Relaxed structures from a DFT study of interstitial C near the interface of SiO2 on the polar faces of 4H-SiC

They can include metastable forms and reference structures, such as a clean host or a free molecule. Learned potentials proposed many of the starting structures, and made any amorphous part.

A periodic cell (C92H8O63Si120, charge +3, net moment 1 μB), relaxed in r2SCAN:
283
Lattice="11.0972 0 0 -0.4268 11.089 0 -0.8096 0.6209 25.9901" pbc="T T T"
C 4.055 4.633 0.49
C 4.927 1.632 0.629
C 3.176 7.626 0.605
C 10.853 0.107 0.74
C 7.962 1.036 0.705
C 1.884 2.381 0.737
C 0.955 5.281 0.683
C 6.17 6.857 0.68
C 8.285 9.023 0.683
C 2.32 10.561 0.734
C 10.007 3.038 0.758
C 7.025 3.882 0.754
C 9.199 6.041 0.766
C 0.192 8.288 0.781
C 5.305 9.813 0.762
Si 3.623 2.898 1.214
Si 2.761 5.869 1.154
Si 7.03 10.32 1.247
Si 6.586 2.168 1.324
Si 5.735 5.131 1.276
Si 7.849 7.341 1.343
Si 4.88 8.088 1.314
Si 1.905 8.827 1.323
Si 4.031 11.043 1.339
Si 1.458 0.658 1.355
Si 0.59 3.562 1.366
Si 8.73 4.297 1.369
Si -0.22 6.613 1.434
Si 9.983 9.505 1.361
Si 9.63 1.355 1.474
C 3.619 2.897 3.145
C 2.746 5.844 3.105
C 1.468 0.666 3.241
C 6.597 2.145 3.214
C 0.614 3.607 3.242
C 8.734 4.353 3.243
C 5.729 5.111 3.177
C 7.883 7.313 3.22
C 4.881 8.068 3.2
C 1.906 8.804 3.214
C 10.003 9.518 3.244
C 7.037 10.306 3.173
C 4.036 11.031 3.223
C 9.601 1.383 3.312
C -0.222 6.569 3.272
Si 6.171 0.425 3.839
Si 3.184 1.175 3.831
Si 5.313 3.385 3.812
Si 2.337 4.127 3.791
Si 7.437 5.589 3.84
Si 4.449 6.34 3.806
Si 1.502 7.077 3.839
Si 6.59 8.571 3.822
Si 3.607 9.305 3.847
Si 0.208 1.891 3.9
Si 8.298 2.627 3.87
Si 10.441 4.839 3.874
Si 9.581 7.809 3.88
Si 0.621 10.026 3.862
Si 8.726 10.749 3.883
C 6.171 0.414 5.739
C 3.184 1.172 5.742
C 5.321 3.384 5.715
C 2.337 4.133 5.705
C 7.445 5.594 5.738
C 4.454 6.341 5.717
C 1.492 7.074 5.738
C 6.591 8.562 5.727
C 3.606 9.298 5.746
C 0.199 1.895 5.781
C 8.298 2.63 5.757
C 10.441 4.848 5.758
C 9.586 7.804 5.763
C 0.621 10.025 5.762
C 8.725 10.752 5.77
Si 6.586 2.137 6.348
Si 3.616 2.908 6.318
Si 5.732 5.112 6.344
Si 1.478 0.661 6.375
Si 9.576 1.393 6.374
Si 0.639 3.628 6.354
Si 8.728 4.357 6.364
Si 2.762 5.846 6.365
Si -0.216 6.576 6.363
Si 7.866 7.325 6.355
Si 4.885 8.064 6.359
Si 1.907 8.797 6.382
Si 10.011 9.528 6.389
Si 7.016 10.275 6.382
Si 4.037 11.018 6.359
C 6.572 2.131 8.248
C 3.623 2.938 8.214
C 5.733 5.118 8.242
C -0.211 6.576 8.246
C 7.866 7.332 8.237
C 1.464 0.659 8.28
C 9.567 1.391 8.26
C 0.649 3.627 8.251
C 8.734 4.351 8.254
C 2.759 5.851 8.277
C 4.887 8.063 8.265
C 1.907 8.804 8.28
C 10.011 9.53 8.281
C 7.015 10.28 8.285
C 4.038 11.005 8.271
Si 4.849 1.647 8.819
Si 1.931 2.381 8.814
Si 10.047 3.1 8.845
Si 6.991 3.86 8.828
Si 9.164 6.112 8.826
Si 7.859 0.919 8.907
Si 4.04 4.633 8.895
Si 1.058 5.346 8.9
Si 6.169 6.837 8.885
Si 3.185 7.574 8.913
Si 0.2 8.297 8.899
Si 8.297 9.044 8.901
Si 5.313 9.778 8.909
Si 2.332 10.537 8.92
Si -0.679 11.26 8.895
C 3.309 1.611 10.313
C 10.097 3.076 10.723
C 6.975 3.846 10.692
C 9.159 6.109 10.68
C 7.833 0.936 10.833
C 2.075 2.342 10.814
C 4.053 4.652 10.834
C 1.07 5.328 10.825
C 6.172 6.84 10.791
C 3.193 7.565 10.832
C 0.181 8.273 10.798
C 8.288 9.048 10.802
C 5.308 9.781 10.826
C 2.299 10.453 10.826
C -0.695 11.265 10.798
C 4.715 1.683 10.874
Si 8.748 4.349 11.115
Si 5.795 5.122 11.416
Si -0.269 6.548 11.418
Si 7.885 7.301 11.405
Si 10 9.52 11.415
Si 1.423 0.561 11.452
Si 9.573 1.424 11.481
Si 6.632 2.207 11.504
Si 0.597 3.665 11.515
Si 2.762 5.87 11.486
Si 4.901 8.05 11.486
Si 1.873 8.74 11.456
Si 7.015 10.276 11.463
Si 3.992 10.88 11.536
Si 3.651 3.104 11.713
C 8.739 4.326 12.84
C 1.475 0.679 13.279
C 5.818 5.082 13.294
C -0.289 6.525 13.318
C 7.9 7.268 13.299
C 1.868 8.783 13.325
C 10.012 9.553 13.28
C 7.016 10.277 13.345
C 9.58 1.446 13.448
C 6.604 2.175 13.407
C 0.577 3.618 13.43
C 2.78 5.859 13.392
C 4.917 8.053 13.424
C 4.015 10.975 13.418
C 3.586 2.94 13.566
Si 7.643 5.439 13.822
Si 8.363 2.876 13.916
Si 10.188 4.794 13.88
Si 1.408 7.067 13.945
Si 9.591 7.811 13.88
Si 0.606 10.028 13.922
Si 6.171 0.415 13.999
Si 3.158 1.131 14.003
Si 0.218 1.867 14.025
Si 5.38 3.433 14.044
Si 4.557 6.303 13.965
Si 6.663 8.522 13.994
Si 8.725 10.767 13.961
Si 2.225 4.224 14.122
Si 3.547 9.192 14.076
C 8.718 4.403 15.171
H 1.239 7.133 15.39
O 9.535 7.947 15.503
O 6.031 0.441 15.6
O 2.953 1.009 15.617
O 4.796 6.167 15.582
O 6.988 8.561 15.616
O 0.657 10.222 15.554
O 8.731 10.515 15.584
O 0.442 1.671 15.667
O 5.554 3.649 15.653
O 1.938 4.501 15.71
O 3.315 8.934 15.677
Si 8.483 9.007 16.174
Si 1.522 0.546 16.267
H 8.699 4.443 16.257
Si 5.185 4.937 16.586
O 2.428 6.755 17.121
Si 6.222 0.742 17.176
H 10.431 1.839 17.177
Si 2.376 5.142 17.16
Si 3.074 8.247 17.159
O 7.459 1.771 17.303
O 3.858 4.561 17.417
O 6.258 5.321 17.711
O 8.752 8.961 17.732
O 4.888 1.453 17.769
O 4.544 8.169 17.799
O 1.643 0.429 17.856
O 6.083 10.39 17.865
O 10.012 1.536 17.991
O 2.086 9.125 18.083
Si 8.591 2.159 18.399
O 1.484 4.578 18.375
O 8.702 3.783 18.507
O 8.944 6.482 18.704
Si 5.577 9.061 18.658
Si 8.386 7.983 18.97
Si 1.467 10.333 18.974
O 6.774 8.062 19.07
Si 4.56 2.215 19.173
O 2.996 2.599 19.289
Si 5.886 5.046 19.315
O 5.494 3.486 19.423
Si 8.706 5.077 19.49
O 0.043 10.021 19.648
Si 1.882 3.684 19.691
O 8.123 1.458 19.781
H 4.829 5.928 19.799
O 4.832 9.558 19.984
O 0.535 2.968 20.234
O 7.244 5.228 20.174
O 2.488 10.676 20.199
O 4.966 1.162 20.32
O 9.042 8.583 20.304
O 9.823 4.865 20.629
Si 4.045 10.764 20.689
Si 10.077 9.706 20.824
O 2.435 4.637 20.908
Si 8.649 1.174 21.278
Si -0.523 3.597 21.303
O 9.239 10.999 21.312
O 9.495 2.488 21.733
O 1.054 6.708 21.747
O -0.227 9.054 22.081
O 7.342 0.929 22.223
Si 1.637 5.253 22.18
O 4.508 10.652 22.239
O 0.387 4.236 22.515
Si 0.198 7.657 22.736
Si 5.615 11.512 23.063
O 9.959 6.812 23.178
O 2.508 5.524 23.525
O 5.222 1.556 23.845
O 1.136 7.924 24.042
O 8.817 4.461 24.085
O 4.111 3.703 24.211
O 9.767 2.028 24.302
O 5.085 5.984 24.303
O 3.947 8.184 24.254
O 6.705 8.222 24.273
O 2.404 10.122 24.32
O 8.714 10.365 24.318
O 6.153 10.634 24.305
O 0.002 11.226 24.314
O 2.608 1.595 24.353
Si 9.581 5.873 24.414
Si 3.677 5.178 24.583
Si 4.067 2.205 24.726
Si 2.448 8.564 24.733
Si 5.329 7.509 24.791
Si 7.321 9.664 24.809
Si 1.502 11.32 24.872
Si 9.636 11.618 24.856
Si 8.791 3.111 25.015
O 7.441 2.129 25.309
O -0.116 5.716 25.28
O 8.572 6.767 25.354
H 0.991 3.014 25.631
H 6.248 4.49 25.649
H -0.639 8.857 25.675
H 4.463 10.444 25.659

A periodic cell (C92H8O63Si120, charge +3, net moment 1 μB), relaxed in r2SCAN:
283
Lattice="11.0972 0 0 -0.4268 11.089 0 -0.8096 0.6209 25.9901" pbc="T T T"
C 4.056 4.634 0.489
C 4.927 1.634 0.629
C 3.177 7.625 0.604
C 10.855 0.107 0.74
C 7.964 1.036 0.705
C 1.885 2.382 0.738
C 0.956 5.281 0.684
C 6.172 6.856 0.679
C 8.287 9.022 0.68
C 2.32 10.561 0.733
C 10.01 3.039 0.759
C 7.027 3.882 0.753
C 9.2 6.041 0.765
C 0.193 8.287 0.778
C 5.306 9.813 0.76
Si 3.624 2.9 1.214
Si 2.762 5.868 1.155
Si 7.032 10.32 1.242
Si 6.587 2.169 1.323
Si 5.736 5.13 1.276
Si 7.851 7.34 1.341
Si 4.883 8.087 1.31
Si 1.906 8.826 1.319
Si 4.032 11.044 1.337
Si 1.459 0.659 1.355
Si 0.592 3.563 1.369
Si 8.732 4.297 1.369
Si -0.218 6.613 1.434
Si 9.985 9.505 1.359
Si 9.632 1.355 1.474
C 3.619 2.898 3.146
C 2.747 5.842 3.108
C 1.469 0.668 3.24
C 6.598 2.147 3.212
C 0.616 3.608 3.245
C 8.736 4.354 3.243
C 5.73 5.108 3.178
C 7.884 7.312 3.217
C 4.883 8.066 3.196
C 1.907 8.803 3.211
C 10.005 9.518 3.242
C 7.041 10.305 3.167
C 4.038 11.032 3.221
C 9.603 1.385 3.312
C -0.221 6.569 3.272
Si 6.177 0.425 3.83
Si 3.185 1.178 3.83
Si 5.31 3.384 3.819
Si 2.339 4.124 3.801
Si 7.438 5.589 3.839
Si 4.451 6.338 3.806
Si 1.502 7.076 3.836
Si 6.593 8.571 3.817
Si 3.61 9.302 3.836
Si 0.21 1.894 3.901
Si 8.299 2.629 3.869
Si 10.443 4.839 3.878
Si 9.583 7.809 3.879
Si 0.623 10.028 3.859
Si 8.728 10.749 3.879
C 6.182 0.413 5.726
C 3.186 1.171 5.742
C 5.315 3.378 5.725
C 2.338 4.128 5.719
C 7.443 5.594 5.735
C 4.454 6.338 5.716
C 1.492 7.072 5.736
C 6.594 8.561 5.721
C 3.611 9.292 5.733
C 0.199 1.9 5.781
C 8.299 2.632 5.756
C 10.442 4.849 5.762
C 9.586 7.806 5.761
C 0.624 10.029 5.76
C 8.728 10.754 5.766
Si 6.589 2.135 6.346
Si 5.732 5.107 6.346
Si 4.05 11.014 6.323
Si 1.477 0.672 6.374
Si 9.578 1.396 6.372
Si 3.61 2.9 6.353
Si 0.639 3.629 6.376
Si 8.726 4.361 6.364
Si 2.762 5.843 6.368
Si -0.217 6.578 6.363
Si 7.867 7.324 6.352
Si 4.89 8.059 6.351
Si 1.91 8.796 6.36
Si 10.013 9.531 6.384
Si 7.022 10.273 6.376
C 6.578 2.119 8.246
C 5.729 5.109 8.241
C -0.211 6.588 8.248
C 7.865 7.332 8.235
C 4.067 10.983 8.223
C 1.462 0.674 8.278
C 9.571 1.395 8.255
C 3.61 2.908 8.264
C 0.649 3.625 8.262
C 8.725 4.357 8.252
C 2.757 5.848 8.277
C 4.894 8.055 8.26
C 1.914 8.798 8.269
C 10.014 9.536 8.278
C 7.024 10.274 8.281
Si 4.852 1.646 8.819
Si 10.039 3.112 8.848
Si 6.985 3.851 8.831
Si 9.162 6.116 8.825
Si 2.332 10.542 8.803
Si 7.871 0.913 8.9
Si 1.927 2.391 8.932
Si 4.035 4.621 8.903
Si 1.049 5.348 8.907
Si 6.173 6.824 8.884
Si 3.196 7.568 8.902
Si 0.203 8.309 8.891
Si 8.305 9.04 8.899
Si 5.329 9.764 8.898
Si -0.676 11.268 8.892
C 3.509 0.871 10.29
C 10.027 3.106 10.718
C 6.944 3.817 10.695
C 9.161 6.126 10.68
C 7.857 0.911 10.826
C 4.03 4.626 10.825
C 1.042 5.37 10.827
C 6.176 6.814 10.79
C 3.208 7.589 10.822
C 0.226 8.342 10.793
C 8.313 9.04 10.802
C 5.349 9.746 10.831
C 2.436 10.676 10.784
C -0.687 11.285 10.797
C 4.75 1.545 10.866
C 1.85 2.473 10.857
Si 8.714 4.359 11.117
Si 5.765 5.09 11.412
Si -0.26 6.582 11.415
Si 7.887 7.298 11.408
Si 10.017 9.552 11.418
Si 1.374 0.766 11.457
Si 9.569 1.446 11.475
Si 6.644 2.152 11.498
Si 0.547 3.677 11.491
Si 2.746 5.86 11.476
Si 4.924 8.024 11.491
Si 1.919 8.764 11.465
Si 7.056 10.263 11.466
Si 3.514 2.997 11.565
Si 4.17 10.856 11.67
C 8.722 4.348 12.842
C 1.475 0.687 13.281
C 5.806 5.082 13.285
C -0.292 6.551 13.314
C 7.898 7.276 13.302
C 1.889 8.821 13.312
C 10.018 9.569 13.281
C 7.025 10.28 13.349
C 9.575 1.461 13.448
C 6.6 2.171 13.4
C 0.543 3.646 13.436
C 2.774 5.871 13.378
C 4.921 8.051 13.431
C 3.573 2.931 13.483
C 4.03 10.967 13.492
Si 7.624 5.448 13.826
Si 8.352 2.895 13.914
Si 10.175 4.812 13.882
Si 1.41 7.081 13.924
Si 9.589 7.827 13.88
Si 0.609 10.055 13.916
Si 6.201 0.427 14.033
Si 3.153 1.161 14.001
Si 0.21 1.895 14.03
Si 5.343 3.426 13.998
Si 4.551 6.296 13.961
Si 6.668 8.524 14.001
Si 8.733 10.782 13.965
Si 2.218 4.221 14.085
Si 3.561 9.186 14.105
C 8.7 4.422 15.174
H 1.26 7.187 15.369
O 9.536 7.962 15.504
O 0.675 10.229 15.55
O 6.071 0.441 15.627
O 2.951 1.041 15.617
O 5.504 3.623 15.617
O 4.789 6.155 15.579
O 6.989 8.572 15.623
O 8.736 10.527 15.588
O 0.435 1.673 15.67
O 1.967 4.495 15.686
O 3.31 8.919 15.693
Si 8.486 9.019 16.178
Si 1.527 0.556 16.266
H 8.678 4.457 16.26
Si 5.176 4.909 16.566
Si 2.378 5.127 17.145
O 2.422 6.742 17.121
Si 6.23 0.749 17.204
H 10.428 1.826 17.171
Si 3.068 8.232 17.176
O 7.457 1.788 17.329
O 3.859 4.553 17.423
O 6.267 5.277 17.682
O 8.753 8.972 17.737
O 4.886 1.457 17.775
O 4.541 8.166 17.811
O 6.08 10.395 17.892
O 1.226 11.514 17.854
O 10.015 1.528 17.99
O 2.078 9.112 18.094
Si 8.605 2.166 18.41
O 1.478 4.558 18.354
O 8.731 3.789 18.511
O 8.954 6.493 18.708
Si 5.574 9.057 18.672
Si 8.388 7.99 18.974
Si 1.466 10.331 18.977
O 6.776 8.058 19.069
Si 4.554 2.213 19.181
O 2.989 2.591 19.299
Si 5.888 5.038 19.291
O 5.485 3.484 19.439
Si 8.712 5.085 19.491
Si 1.874 3.683 19.683
O 0.04 10.03 19.652
O 8.136 1.469 19.792
H 4.836 5.937 19.756
O 4.83 9.544 20.002
O 0.525 2.976 20.233
O 7.242 5.229 20.155
O 2.488 10.671 20.202
O 4.967 1.154 20.32
O 9.037 8.596 20.308
O 9.818 4.877 20.643
Si 4.044 10.759 20.696
Si 10.077 9.714 20.829
O 2.429 4.647 20.893
Si 8.654 1.183 21.29
Si -0.524 3.607 21.31
O 9.245 11.009 21.325
O 9.496 2.498 21.747
O 1.055 6.715 21.742
O -0.227 9.058 22.084
O 7.343 0.934 22.229
Si 1.641 5.261 22.173
O 4.507 10.655 22.246
O 0.393 4.243 22.516
Si 0.199 7.66 22.735
Si 5.616 11.515 23.068
O 9.961 6.814 23.177
O 2.516 5.532 23.515
O 5.225 1.561 23.849
O 1.137 7.924 24.042
O 8.821 4.462 24.085
O 4.104 3.703 24.208
O 9.771 2.029 24.304
O 5.089 5.982 24.302
O 3.949 8.182 24.254
O 6.707 8.223 24.271
O 2.405 10.121 24.32
O 8.716 10.366 24.317
O 6.155 10.635 24.308
O 0.003 11.224 24.313
O 2.61 1.594 24.352
Si 9.584 5.874 24.413
Si 3.678 5.18 24.58
Si 4.067 2.207 24.727
Si 2.449 8.562 24.732
Si 5.332 7.508 24.789
Si 7.324 9.663 24.808
Si 1.503 11.319 24.872
Si 9.638 11.618 24.856
Si 8.795 3.112 25.016
O 7.444 2.131 25.309
O -0.114 5.718 25.281
O 8.576 6.769 25.353
H 0.992 3.017 25.632
H 6.251 4.491 25.648
H -0.639 8.855 25.673
H 4.463 10.444 25.657

A periodic cell (C92H8O63Si120, charge +4), relaxed in r2SCAN:
283
Lattice="11.0972 0 0 -0.4268 11.089 0 -0.8096 0.6209 25.9901" pbc="T T T"
C 4.056 4.632 0.484
C 4.927 1.633 0.625
C 3.177 7.625 0.598
C 10.855 0.106 0.734
C 7.968 1.038 0.691
C 1.885 2.383 0.733
C 7.027 3.881 0.749
C 0.956 5.28 0.673
C 6.171 6.856 0.674
C 8.287 9.023 0.676
C 2.32 10.561 0.727
C 10.009 3.039 0.753
C 9.203 6.042 0.756
C 0.194 8.287 0.772
C 5.304 9.813 0.753
Si 2.761 5.87 1.149
Si 3.622 2.903 1.211
Si 7.027 10.322 1.237
Si 6.58 2.173 1.32
Si 5.732 5.133 1.272
Si 7.846 7.344 1.338
Si 4.879 8.088 1.306
Si 1.905 8.829 1.315
Si 4.029 11.045 1.332
Si 1.457 0.66 1.351
Si 0.589 3.566 1.365
Si 8.73 4.3 1.366
Si -0.221 6.616 1.43
Si 9.981 9.507 1.355
Si 9.633 1.358 1.472
C 3.619 2.897 3.143
C 2.746 5.841 3.103
C 1.469 0.668 3.237
C 6.6 2.145 3.208
C 0.616 3.608 3.241
C 8.736 4.354 3.239
C 5.73 5.107 3.174
C 7.885 7.311 3.213
C 4.884 8.065 3.192
C 1.907 8.803 3.207
C 10.006 9.517 3.239
C 7.041 10.305 3.162
C 4.038 11.031 3.217
C 9.604 1.385 3.309
C -0.221 6.568 3.268
Si 6.175 0.425 3.829
Si 3.184 1.178 3.828
Si 5.308 3.385 3.817
Si 2.338 4.125 3.799
Si 7.436 5.59 3.839
Si 4.449 6.338 3.804
Si 1.503 7.077 3.834
Si 6.591 8.571 3.816
Si 3.608 9.302 3.834
Si 0.21 1.894 3.9
Si 8.299 2.629 3.868
Si 10.442 4.84 3.876
Si 9.581 7.811 3.878
Si 0.622 10.029 3.858
Si 8.727 10.75 3.878
C 6.182 0.413 5.724
C 3.186 1.17 5.738
C 5.315 3.378 5.724
C 2.338 4.127 5.716
C 7.442 5.594 5.733
C 4.454 6.338 5.713
C 1.492 7.072 5.733
C 6.594 8.561 5.718
C 3.611 9.291 5.73
C 0.2 1.9 5.779
C 8.3 2.632 5.753
C 10.441 4.85 5.76
C 9.586 7.806 5.759
C 0.625 10.029 5.759
C 8.728 10.753 5.764
Si 6.592 2.135 6.343
Si 5.732 5.107 6.346
Si 4.05 11.013 6.321
Si 1.478 0.672 6.373
Si 9.58 1.395 6.372
Si 3.609 2.898 6.351
Si 0.638 3.629 6.373
Si 8.727 4.36 6.364
Si 2.763 5.842 6.368
Si -0.217 6.577 6.364
Si 7.867 7.323 6.353
Si 4.891 8.059 6.351
Si 1.911 8.794 6.358
Si 10.014 9.53 6.385
Si 7.023 10.272 6.376
C 6.584 2.12 8.243
C 5.728 5.109 8.24
C -0.212 6.588 8.247
C 7.865 7.332 8.234
C 4.06 10.99 8.223
C 1.466 0.676 8.28
C 9.573 1.395 8.253
C 3.61 2.903 8.267
C 0.644 3.629 8.259
C 8.725 4.357 8.25
C 2.758 5.846 8.276
C 4.893 8.057 8.259
C 1.913 8.794 8.268
C 10.014 9.537 8.277
C 7.022 10.275 8.28
Si 4.864 1.65 8.806
Si 6.987 3.853 8.833
Si 9.163 6.116 8.827
Si 2.329 10.534 8.792
Si 7.875 0.912 8.902
Si 1.917 2.4 8.928
Si 10.036 3.111 8.85
Si 4.034 4.62 8.905
Si 1.049 5.351 8.909
Si 6.174 6.824 8.886
Si 3.197 7.564 8.902
Si 0.202 8.308 8.893
Si 8.305 9.04 8.901
Si 5.329 9.765 8.899
Si -0.675 11.268 8.894
C 3.546 0.844 10.36
C 10.026 3.106 10.718
C 6.945 3.816 10.696
C 9.161 6.126 10.681
C 7.859 0.91 10.826
C 4.031 4.625 10.825
C 1.041 5.372 10.827
C 6.177 6.812 10.79
C 3.21 7.587 10.822
C 0.226 8.342 10.793
C 8.316 9.039 10.802
C 5.356 9.739 10.829
C 2.441 10.685 10.776
C -0.685 11.284 10.796
C 4.749 1.544 10.86
C 1.848 2.475 10.856
Si 8.715 4.36 11.121
Si 5.766 5.089 11.417
Si -0.261 6.581 11.419
Si 7.888 7.297 11.412
Si 10.019 9.552 11.422
Si 1.366 0.777 11.465
Si 9.571 1.449 11.481
Si 6.662 2.157 11.511
Si 0.545 3.68 11.493
Si 2.744 5.858 11.482
Si 4.927 8.018 11.497
Si 1.914 8.746 11.477
Si 7.063 10.261 11.471
Si 3.502 3.007 11.575
Si 4.189 10.834 11.686
C 8.722 4.347 12.845
C 1.476 0.687 13.282
C 5.807 5.081 13.287
C -0.292 6.552 13.316
C 7.898 7.275 13.304
C 1.889 8.822 13.316
C 10.019 9.569 13.283
C 6.601 2.171 13.404
C 0.543 3.647 13.435
C 2.775 5.871 13.38
C 4.922 8.051 13.432
C 7.026 10.28 13.351
C 9.576 1.461 13.45
C 3.573 2.931 13.484
C 4.03 10.967 13.494
Si 7.624 5.448 13.831
Si 8.356 2.897 13.922
Si 10.176 4.813 13.887
Si 1.409 7.079 13.931
Si 9.588 7.828 13.886
Si 0.607 10.056 13.922
Si 6.205 0.427 14.041
Si 3.152 1.162 14.006
Si 0.211 1.897 14.036
Si 5.344 3.428 14.004
Si 4.552 6.295 13.967
Si 6.67 8.523 14.007
Si 8.735 10.781 13.971
Si 2.216 4.223 14.092
Si 3.561 9.182 14.113
C 8.701 4.424 15.179
H 1.26 7.191 15.375
O 9.536 7.963 15.507
O 6.068 0.438 15.63
O 2.953 1.039 15.618
O 5.504 3.625 15.62
O 4.791 6.155 15.581
O 6.99 8.572 15.625
O 0.674 10.232 15.551
O 8.736 10.526 15.59
O 0.441 1.677 15.671
O 1.96 4.498 15.688
O 3.309 8.917 15.696
Si 8.486 9.019 16.186
Si 1.527 0.558 16.273
H 8.68 4.459 16.265
Si 5.175 4.909 16.573
O 2.418 6.743 17.119
Si 6.231 0.746 17.212
H 10.447 1.86 17.201
Si 2.373 5.127 17.151
Si 3.067 8.232 17.184
O 7.459 1.784 17.326
O 3.855 4.552 17.422
O 6.265 5.279 17.688
O 8.752 8.972 17.743
O 4.886 1.452 17.78
O 4.54 8.164 17.813
O 1.653 0.428 17.858
O 6.083 10.389 17.892
O 10.015 1.528 17.996
O 2.075 9.115 18.095
Si 8.604 2.167 18.411
O 1.474 4.556 18.357
O 8.729 3.79 18.508
O 8.953 6.493 18.709
Si 5.574 9.054 18.675
Si 8.387 7.989 18.98
Si 1.463 10.332 18.981
O 6.775 8.055 19.073
Si 4.554 2.212 19.185
O 2.988 2.59 19.298
Si 5.889 5.037 19.299
O 5.486 3.482 19.438
Si 8.713 5.085 19.491
O 0.034 10.032 19.648
Si 1.873 3.679 19.685
O 8.13 1.47 19.792
H 4.835 5.934 19.763
O 4.828 9.545 20.002
O 0.525 2.971 20.237
O 7.244 5.227 20.159
O 2.484 10.67 20.206
O 4.963 1.154 20.327
O 9.035 8.596 20.314
O 9.819 4.877 20.641
Si 4.04 10.757 20.696
Si 10.074 9.718 20.827
O 2.428 4.644 20.894
Si 8.653 1.185 21.288
Si -0.526 3.606 21.308
O 9.243 11.011 21.328
O 9.492 2.5 21.75
O 1.057 6.718 21.74
O -0.224 9.065 22.083
O 7.344 0.933 22.232
Si 1.637 5.261 22.168
O 4.503 10.651 22.248
O 0.388 4.246 22.519
Si 0.199 7.666 22.726
Si 5.615 11.511 23.061
O 9.96 6.82 23.171
O 2.512 5.531 23.515
O 5.228 1.554 23.854
O 1.134 7.926 24.04
O 8.817 4.465 24.083
O 4.111 3.703 24.206
O 3.95 8.182 24.25
O 2.607 1.599 24.349
O 9.765 2.025 24.302
O 5.091 5.98 24.3
O 6.713 8.217 24.271
O 2.411 10.123 24.318
O 8.719 10.359 24.314
O 6.154 10.632 24.306
O 0.004 11.223 24.308
Si 9.584 5.877 24.4
Si 3.679 5.18 24.568
Si 4.066 2.206 24.717
Si 2.449 8.562 24.721
Si 5.332 7.507 24.78
Si 7.324 9.661 24.798
Si 9.639 11.613 24.845
Si 1.505 11.32 24.861
Si 8.795 3.114 25.006
O 7.44 2.13 25.308
O -0.116 5.722 25.277
O 8.579 6.769 25.35
H 0.994 3.017 25.627
H 6.249 4.489 25.643
H 4.464 10.442 25.65
H -0.638 8.854 25.667
